Na4Ga4As3P (P1)

Na4Ga4As3P was derived from NaInP (C2/m; itself a constructed crystal) by replacing 75% of the P by As in an ordered pattern, then replacing In by Ga.

The geometry is from r2SCAN (our DFT code, 500 eV cutoff). Single-point runs followed with the hybrid HSE06 (VASP). Values from PBEsol (our DFT code) follow a separate relaxation.

Computing times, on virtual CPUs of a shared AMD EPYC server
Method | k-points | One run
r2SCAN (our DFT code) | 5×4×4 | 2.2 min on 1 CPU
r2SCAN (VASP) | 5×4×4 | not given
PBEsol (our DFT code) | 5×4×4 | 92 s on 1 CPU
sX-LDA (VASP) | 3×2×2 | not given
HSE06 (VASP) | 3×2×2 | not given
One run is the wall time to compute the 12-atom cell from scratch, at fixed geometry with those k-points, plus any analysis of its bands, orbitals and charges, which differs between methods.

The formation energy's elemental references include orthorhombic P.

Property | Method and value
Band gap (eV) | r2SCAN gives 0.54, HSE06 gives 0.77, PBEsol gives 0.19
Formation energy (eV/atom) | r2SCAN gives −0.507, PBEsol gives −0.376
Volume per atom (Å³) | r2SCAN gives 22.69, PBEsol gives 22.55
Harmonic-mean electron mass (m_e) | r2SCAN gives 0.146
Harmonic-mean hole mass (m_e) | r2SCAN gives 0.53

In r2SCAN the gap is indirect.

At 0 K, the machine-learned potential PET-OMAD-S finds no imaginary vibration in a supercell of 24 atoms.

Triclinic, P1 (No. 1), with a = 5.243 Å, b = 7.681 Å, c = 8.195 Å, α = 62.1°, β = 71.4°, γ = 73.0°
Na (0.016, 0.890, 0.338), (0.520, 0.396, 0.341), (0.985, 0.106, 0.660), (0.482, 0.614, 0.648)
As (0.879, 0.703, 0.768), (0.385, 0.207, 0.767), (0.119, 0.293, 0.238)
P (0.617, 0.798, 0.225)
Ga (0.553, 0.161, 0.054), (0.043, 0.669, 0.054), (0.449, 0.833, 0.955), (0.952, 0.331, 0.954)